Relaxed crystal structures

NaB2F7 (C2), relaxed in r2SCAN:
{"group": "C2", "cell": {"a": 8.864, "b": 5.24, "c": 6.365, "beta": 111.76}, "sites": [["Na", "2b", 0, 0.385, 0.5], ["B", "4c", 0.1116, 0.886, 0.2227], ["F", "2a", 0, 0.0119, 0], ["F", "4c", 0.0294, 0.6771, 0.2526], ["F", "4c", 0.1298, 0.0734, 0.381], ["F", "4c", 0.2533, 0.8301, 0.1953]]}

NaB2F7 (C2), relaxed in r2SCAN:
{"group": "C2", "cell": {"a": 6.746, "b": 8.696, "c": 5.114, "beta": 108.14}, "sites": [["Na", "2b", 0, 0.716, 0.5], ["B", "4c", 0.2143, 0.919, 0.0692], ["F", "2a", 0, 0.0036, 0], ["F", "4c", 0.1996, 0.7984, 0.2344], ["F", "4c", 0.2298, 0.8744, 0.8203], ["F", "4c", 0.3548, 0.0282, 0.1993]]}

NaWF7 (R3), relaxed in r2SCAN:
{"group": "R3", "cell": {"a": 6.063, "c": 12.516}, "sites": [["W", "3a", 0, 0, 0], ["Na", "3a", 0, 0, 0.4932], ["F", "3a", 0, 0, 0.1489], ["F", "9b", 0.2136, 0.3452, 0.036], ["F", "9b", 0.834, 0.7289, 0.8997]]}

NaWF7 (Cm), relaxed in r2SCAN:
{"group": "Cm", "cell": {"a": 8.288, "b": 6.114, "c": 5.37, "beta": 112.56}, "sites": [["Na", "2a", 0, 0, 0], ["W", "2a", 0.4904, 0, 0.4613], ["F", "2a", 0.2448, 0, 0.3987], ["F", "2a", 0.6584, 0, 0.3117], ["F", "2a", 0.7043, 0, 0.7621], ["F", "4b", 0.4012, 0.2112, 0.1822], ["F", "4b", 0.4738, 0.2445, 0.6634]]}

NaB2F7 (Cm), relaxed in r2SCAN:
{"group": "Cm", "cell": {"a": 11.403, "b": 5.141, "c": 4.949, "beta": 98.12}, "sites": [["Na", "2a", 0.368, 0, 0.4715], ["B", "2a", 0.0599, 0, 0.3273], ["B", "2a", 0.8548, 0, 0.9571], ["F", "2a", -0.0067, 0, 0.0317], ["F", "2a", 0.1764, 0, 0.2927], ["F", "2a", 0.8125, 0, 1.2008], ["F", "4b", 1.0248, 0.2228, 0.4441], ["F", "4b", 0.8312, 0.223, 0.8102]]}

NaB2F7 (P1), relaxed in r2SCAN:
{"group": "P1", "cell": {"a": 5.302, "b": 5.036, "c": 5.488, "alpha": 99.97, "beta": 101.99, "gamma": 78.29}, "sites": [["Na", "1a", 0.736, 0.625, 0.4715], ["B", "1a", 0.1378, 1.0493, 0.3033], ["B", "1a", 0.7275, 0.1802, 0.9176], ["F", "1a", 1.0248, 0.0977, 0.0267], ["F", "1a", 0.3848, 0.9101, 0.2949], ["F", "1a", 0.6178, 0.324, 0.1158], ["F", "1a", 0.1266, 0.3052, 0.4378], ["F", "1a", -0.0221, 0.8975, 0.364], ["F", "1a", 0.7253, 0.335, 0.7363], ["F", "1a", 0.6449, 0.9371, 0.8245]]}

NaB2F7 (C2), relaxed in r2SCAN:
{"group": "C2", "cell": {"a": 6.765, "b": 8.244, "c": 4.865, "beta": 101.07}, "sites": [["Na", "2a", 0, 0, 0], ["B", "4c", 0.1877, 0.3481, 0.4179], ["F", "2b", 0, 0.4291, 0.5], ["F", "4c", 0.1235, 0.2033, 0.2958], ["F", "4c", 0.1777, 0.832, 0.3354], ["F", "4c", 0.2459, 0.4561, 0.2362]]}
